Relaxed structures from a DFT study of ZrCp(NMe2)3 adsorbed on bare InP(110)

They can include metastable forms and reference structures, such as a clean host or a free molecule. Learned potentials proposed many of the starting structures, and made any amorphous part.

A slab (C11H23In30N3P30Zr), relaxed in r2SCAN+rVV10 with the first 24 atoms held:
98
Lattice="12.4857 0 0 0 11.7716 0 0 0 33" pbc="T T F"
P 2.082 1.655 5
P 6.243 1.657 5.001
P 10.404 1.655 5
P 2.081 7.543 5.002
P 6.243 7.545 5.001
P 10.405 7.543 5.002
In 0 0.414 5.651
In 4.163 0.413 5.651
In 8.323 0.413 5.651
In 0 6.3 5.651
In 4.162 6.301 5.651
In 8.323 6.301 5.651
In 2.083 2.927 7.23
In 6.243 2.928 7.231
In 10.403 2.927 7.23
In 2.08 8.813 7.234
In 6.243 8.815 7.232
In 10.406 8.813 7.234
P 0 4.403 7.308
P 4.162 4.407 7.311
P 8.323 4.407 7.311
P 0 10.293 7.313
P 4.161 10.292 7.313
P 8.325 10.292 7.313
In 0.006 0 9.388
In 8.319 0.004 9.392
P 2.091 1.484 9.363
P 6.237 1.498 9.391
P 10.408 1.494 9.382
In 4.162 5.904 9.387
In 8.312 5.911 9.376
In 12.483 5.915 9.371
P 2.084 7.403 9.398
P 6.234 7.411 9.404
P 10.397 7.395 9.379
In 4.169 11.745 9.445
P 8.328 4.398 11.43
P 12.482 4.426 11.434
In 2.063 2.926 11.479
In 6.229 2.947 11.521
In 10.414 2.938 11.514
P 4.145 4.409 11.459
In 10.404 8.797 11.538
P 0.006 10.253 11.451
P 8.315 10.261 11.461
In 2.121 8.811 11.568
In 6.208 8.811 11.584
P 4.16 10.337 11.585
In 8.338 0.399 13.084
In 12.451 0.396 13.062
In 0.018 6.29 13.119
In 8.361 6.269 13.094
In 4.166 6.254 13.176
In 4.1 0.359 13.434
P 1.971 1.706 13.681
P 6.278 1.652 13.702
P 10.4 1.651 13.739
P 2.092 7.524 13.803
P 6.278 7.471 13.785
P 10.418 7.528 13.777
H 3.959 3.477 14.463
H 4.665 9.516 15.143
H 6.098 10.541 15.102
C 4.177 3.607 15.513
H 6.225 4.467 15.511
H 2.531 10.381 15.543
C 5.157 10.366 15.632
N 4.301 11.563 15.602
H 8.439 0.398 15.911
H 8.857 2.86 15.986
C 5.364 4.131 16.07
H 2.315 0.247 16.184
C 2.997 11.166 16.155
H 2.337 2.798 16.459
C 3.322 3.225 16.577
Zr 5.278 1.628 16.716
H 5.382 10.06 16.663
C 7.856 0.523 16.84
C 8.309 2.863 16.939
H 7.08 11.517 16.852
N 7.284 1.847 16.951
H 7.881 3.851 17.088
H 3.112 10.765 17.166
C 5.243 4.082 17.476
H 8.531 0.299 17.678
H 9.045 2.686 17.736
C 3.982 3.529 17.789
H 5.988 4.387 18.195
H 2.797 0.94 18.423
N 4.895 0.714 18.545
H 3.598 3.358 18.783
C 3.572 0.643 19.132
H 6.892 0.504 19.183
H 3.334 11.397 19.473
C 5.879 0.402 19.564
H 5.752 11.147 19.938
H 3.491 1.301 20.013
H 5.779 1.073 20.431

A slab (C11H23In30N3P30Zr), relaxed in r2SCAN+rVV10 with the first 24 atoms held:
98
Lattice="12.4857 0 0 0 11.7716 0 0 0 33" pbc="T T F"
P 2.082 1.655 5
P 6.243 1.657 5.001
P 10.404 1.655 5
P 2.081 7.543 5.002
P 6.243 7.545 5.001
P 10.405 7.543 5.002
In 0 0.414 5.651
In 4.163 0.413 5.651
In 8.323 0.413 5.651
In 0 6.3 5.651
In 4.162 6.301 5.651
In 8.323 6.301 5.651
In 2.083 2.927 7.23
In 6.243 2.928 7.231
In 10.403 2.927 7.23
In 2.08 8.813 7.234
In 6.243 8.815 7.232
In 10.406 8.813 7.234
P 0 4.403 7.308
P 4.162 4.407 7.311
P 8.323 4.407 7.311
P 0 10.293 7.313
P 4.161 10.292 7.313
P 8.325 10.292 7.313
In 8.328 0 9.391
P 2.075 1.482 9.365
P 6.239 1.488 9.381
P 10.411 1.489 9.382
In 0 5.909 9.374
In 4.167 5.918 9.373
In 8.334 5.914 9.378
P 2.08 7.409 9.402
P 6.249 7.403 9.385
P 10.415 7.414 9.405
In 12.483 11.744 9.444
In 4.157 11.764 9.397
P 0.01 4.394 11.428
P 4.17 4.414 11.425
P 8.325 4.383 11.419
In 2.095 2.927 11.48
In 6.239 2.93 11.513
In 10.42 2.925 11.517
P 4.155 10.28 11.488
P 8.33 10.256 11.46
In 2.049 8.821 11.572
In 6.235 8.801 11.551
In 10.445 8.817 11.586
P 0.009 10.347 11.589
In 4.179 0.435 13.109
In 8.304 0.4 13.071
In 8.284 6.243 13.091
In 12.479 6.249 13.116
In 4.152 6.273 13.11
In 0.065 0.37 13.445
P 10.367 1.639 13.705
P 2.167 1.761 13.714
P 6.262 1.667 13.756
P 10.37 7.444 13.764
P 2.069 7.494 13.788
P 6.233 7.511 13.779
H 12.124 3.738 14.729
H 12.345 9.4 14.757
H 10.775 10.186 14.94
H 9.816 4.335 15.27
H 1.861 10.485 15.303
C 11.755 10.065 15.402
N 12.424 11.364 15.578
H 0.547 2.699 15.826
C 12.301 3.528 15.8
H 8.833 10.998 15.831
C 1.31 11.085 16.042
H 1.855 0.239 16.221
H 8.108 1.793 16.19
C 10.088 4.226 16.335
H 0.33 4.389 16.252
H 11.621 9.533 16.354
N 11.077 3.194 16.49
H 10.464 5.201 16.674
C 9.045 11.613 16.694
Zr 11.224 1.187 16.827
C 8.647 1.179 16.897
H 9.182 3.991 16.891
H 1.299 10.501 16.969
C 9.748 11.181 17.847
H 10.167 10.198 18
C 9.111 1.578 18.171
N 0.193 1.273 18.287
H 0.492 3.353 18.324
H 8.992 2.554 18.616
H 0.022 10.986 18.712
C 9.78 0.483 18.764
H 1.881 2.395 18.874
C 0.783 2.46 18.872
C 0.51 0.114 19.094
H 1.592 11.691 19.109
H 10.248 0.477 19.736
H 0.466 2.587 19.919
H 0.19 0.252 20.139

A slab (C11H23In30N3P30Zr), relaxed in r2SCAN+rVV10 with the first 24 atoms held:
98
Lattice="12.4857 0 0 0 11.7716 0 0 0 33" pbc="T T F"
P 2.082 1.655 5
P 6.243 1.657 5.001
P 10.404 1.655 5
P 2.081 7.543 5.002
P 6.243 7.545 5.001
P 10.405 7.543 5.002
In 0 0.414 5.651
In 4.163 0.413 5.651
In 8.323 0.413 5.651
In 0 6.3 5.651
In 4.162 6.301 5.651
In 8.323 6.301 5.651
In 2.083 2.927 7.23
In 6.243 2.928 7.231
In 10.403 2.927 7.23
In 2.08 8.813 7.234
In 6.243 8.815 7.232
In 10.406 8.813 7.234
P 0 4.403 7.308
P 4.162 4.407 7.311
P 8.323 4.407 7.311
P 0 10.293 7.313
P 4.161 10.292 7.313
P 8.325 10.292 7.313
In 0.003 0.007 9.39
In 8.316 0 9.387
P 2.086 1.499 9.391
P 6.231 1.485 9.364
P 10.398 1.495 9.382
In 0.009 5.908 9.374
In 4.161 5.905 9.386
In 8.324 5.917 9.374
P 2.088 7.409 9.404
P 6.237 7.405 9.397
P 10.412 7.394 9.378
In 4.154 11.745 9.446
P 8.322 4.427 11.437
P 12.476 4.401 11.432
P 8.313 10.25 11.448
In 6.255 2.926 11.482
In 10.391 2.941 11.514
In 2.091 2.951 11.518
P 4.175 4.413 11.46
In 10.402 8.796 11.535
P 0.005 10.26 11.456
In 2.113 8.812 11.582
In 6.198 8.808 11.569
P 4.161 10.336 11.585
In 8.352 0.393 13.058
In 12.461 0.396 13.079
In 8.302 6.292 13.122
In 12.446 6.276 13.094
In 4.153 6.254 13.185
In 4.22 0.354 13.438
P 2.039 1.643 13.69
P 10.401 1.649 13.736
P 6.348 1.702 13.682
P 2.042 7.479 13.785
P 6.228 7.525 13.806
P 10.388 7.532 13.777
H 4.348 3.478 14.4
H 2.199 10.577 15.128
H 3.626 9.544 15.199
C 4.125 3.642 15.443
H 2.076 4.501 15.405
H 5.762 10.407 15.6
N 3.998 11.599 15.615
C 3.137 10.408 15.666
H 12.342 0.454 15.911
H 11.927 2.912 15.919
C 2.933 4.182 15.978
H 5.983 0.287 16.201
C 5.296 11.21 16.189
H 5.957 2.858 16.425
C 4.972 3.29 16.525
Zr 3.014 1.697 16.683
H 2.904 10.126 16.703
C 0.439 0.598 16.836
N 1.009 1.925 16.917
C 12.471 2.941 16.874
H 1.217 11.594 16.862
H 0.414 3.933 16.999
H 5.171 10.836 17.209
C 3.045 4.172 17.385
H 12.254 0.389 17.681
H 11.731 2.785 17.672
C 4.303 3.627 17.723
H 2.296 4.5 18.09
H 5.495 1.058 18.411
N 3.397 0.827 18.534
H 4.679 3.484 18.723
C 4.719 0.773 19.124
H 1.4 0.633 19.181
H 4.961 11.535 19.486
C 2.414 0.523 19.557
H 2.534 11.268 19.932
H 4.795 1.449 19.991
H 2.523 1.194 20.424

A slab (C11H23In30N3P30Zr), relaxed in r2SCAN+rVV10 with the first 24 atoms held:
98
Lattice="12.4857 0 0 0 11.7716 0 0 0 33" pbc="T T F"
P 2.082 1.655 5
P 6.243 1.657 5.001
P 10.404 1.655 5
P 2.081 7.543 5.002
P 6.243 7.545 5.001
P 10.405 7.543 5.002
In 0 0.414 5.651
In 4.163 0.413 5.651
In 8.323 0.413 5.651
In 0 6.3 5.651
In 4.162 6.301 5.651
In 8.323 6.301 5.651
In 2.083 2.927 7.23
In 6.243 2.928 7.231
In 10.403 2.927 7.23
In 2.08 8.813 7.234
In 6.243 8.815 7.232
In 10.406 8.813 7.234
P 0 4.403 7.308
P 4.162 4.407 7.311
P 8.323 4.407 7.311
P 0 10.293 7.313
P 4.161 10.292 7.313
P 8.325 10.292 7.313
In 0 0.004 9.389
P 2.085 1.491 9.383
P 6.234 1.484 9.368
P 10.397 1.491 9.382
In 0.007 5.912 9.374
In 4.16 5.913 9.376
In 8.324 5.917 9.374
P 2.086 7.415 9.404
P 6.239 7.412 9.402
P 10.408 7.401 9.385
In 4.157 11.745 9.445
In 8.315 11.766 9.396
P 4.168 4.398 11.43
P 8.323 4.416 11.429
P 12.479 4.386 11.418
In 2.09 2.932 11.515
In 6.25 2.925 11.488
In 10.393 2.933 11.514
In 10.392 8.802 11.55
P 0 10.261 11.46
P 8.312 10.28 11.486
In 2.115 8.823 11.582
In 6.204 8.824 11.573
P 4.164 10.351 11.591
In 8.334 0.43 13.11
In 12.457 0.406 13.07
In 12.441 6.248 13.088
In 4.147 6.255 13.116
In 8.305 6.278 13.113
In 4.213 0.372 13.452
P 2.032 1.648 13.703
P 6.322 1.752 13.72
P 10.413 1.669 13.756
P 2.038 7.453 13.759
P 6.221 7.5 13.79
P 10.389 7.514 13.779
H 3.818 3.762 14.666
H 3.91 9.424 14.805
H 2.363 10.263 14.95
H 1.511 4.403 15.194
H 5.937 10.457 15.346
C 3.333 10.119 15.429
N 4.041 11.399 15.592
C 3.991 3.576 15.742
H 4.709 2.737 15.789
H 0.424 11.126 15.88
C 5.399 11.084 16.072
H 5.971 0.225 16.241
H 12.25 1.943 16.179
H 4.521 4.44 16.172
C 1.792 4.325 16.26
N 2.763 3.281 16.441
H 3.168 9.61 16.389
H 2.19 5.304 16.56
C 0.658 11.755 16.727
Zr 2.869 1.276 16.811
H 0.887 4.128 16.833
C 0.293 1.335 16.898
H 5.364 10.516 17.008
C 1.359 11.335 17.885
H 1.754 10.346 18.061
C 0.774 1.753 18.16
N 4.331 1.355 18.265
H 4.69 3.426 18.261
H 0.681 2.742 18.582
H 4.106 11.083 18.732
C 1.421 0.658 18.775
H 6.048 2.441 18.838
C 4.952 2.536 18.829
C 4.619 0.205 19.095
H 5.694 11.752 19.112
H 1.895 0.665 19.744
H 4.633 2.694 19.871
H 4.305 0.371 20.138

A slab (C11H23In30N3P30Zr), relaxed in r2SCAN+rVV10 with the first 24 atoms held:
98
Lattice="12.4857 0 0 0 11.7716 0 0 0 33" pbc="T T F"
P 2.082 1.655 5
P 6.243 1.657 5.001
P 10.404 1.655 5
P 2.081 7.543 5.002
P 6.243 7.545 5.001
P 10.405 7.543 5.002
In 0 0.414 5.651
In 4.163 0.413 5.651
In 8.323 0.413 5.651
In 0 6.3 5.651
In 4.162 6.301 5.651
In 8.323 6.301 5.651
In 2.083 2.927 7.23
In 6.243 2.928 7.231
In 10.403 2.927 7.23
In 2.08 8.813 7.234
In 6.243 8.815 7.232
In 10.406 8.813 7.234
P 0 4.403 7.308
P 4.162 4.407 7.311
P 8.323 4.407 7.311
P 0 10.293 7.313
P 4.161 10.292 7.313
P 8.325 10.292 7.313
In 4.153 0.026 9.381
In 8.325 0.015 9.385
In 12.482 0.016 9.385
P 2.073 1.522 9.396
P 6.244 1.514 9.392
P 10.402 1.515 9.389
In 4.165 5.884 9.395
In 8.329 5.881 9.414
In 12.484 5.886 9.395
P 2.084 7.379 9.385
P 6.244 7.377 9.372
P 10.405 7.384 9.391
P 4.154 10.295 11.441
P 8.318 10.266 11.439
P 12.479 10.257 11.432
In 6.269 2.94 11.544
In 10.391 2.937 11.543
P 4.171 4.407 11.488
P 8.33 4.445 11.522
P 12.479 4.413 11.492
In 2.083 8.805 11.532
In 6.228 8.805 11.507
In 2.08 2.942 11.557
In 10.389 8.78 11.561
In 0.042 0.364 13.083
In 4.168 0.403 13.105
In 8.322 0.362 13.111
In 4.157 6.326 13.125
In 12.464 6.318 13.149
In 8.317 6.242 13.348
P 10.432 1.571 13.719
P 6.214 7.604 13.74
P 2.087 1.636 13.779
P 6.258 1.628 13.762
P 2.072 7.553 13.778
P 10.408 7.578 13.817
H 7.24 4.183 14.748
H 9.815 3.597 15.2
C 7.903 4.741 15.404
C 9.242 4.355 15.718
H 5.174 4.494 15.658
H 4.24 3.007 15.846
H 8.596 0.027 16.041
C 4.758 3.806 16.396
C 7.503 5.725 16.369
H 6.543 6.216 16.411
H 7.033 0.484 16.744
H 10.619 1.227 16.727
C 9.649 5.096 16.84
C 8.096 0.376 16.963
H 3.996 4.349 16.977
N 5.793 3.274 17.247
C 8.581 5.948 17.23
H 10.621 5.052 17.31
N 8.657 1.623 17.421
H 4.792 1.451 17.648
C 10.086 1.52 17.643
Zr 7.795 3.476 17.637
H 8.223 11.349 17.709
H 10.502 2.478 17.976
H 8.6 6.642 18.057
C 5.247 2.299 18.18
H 10.319 0.781 18.424
H 6.031 1.894 18.832
H 4.478 2.741 18.832
H 6.491 5.359 19.497
N 7.923 3.829 19.668
H 9.319 2.361 20.208
C 7.147 4.904 20.246
C 8.763 3.188 20.653
H 7.784 5.701 20.661
H 9.488 3.888 21.096
H 6.505 4.543 21.065
H 8.166 2.778 21.483
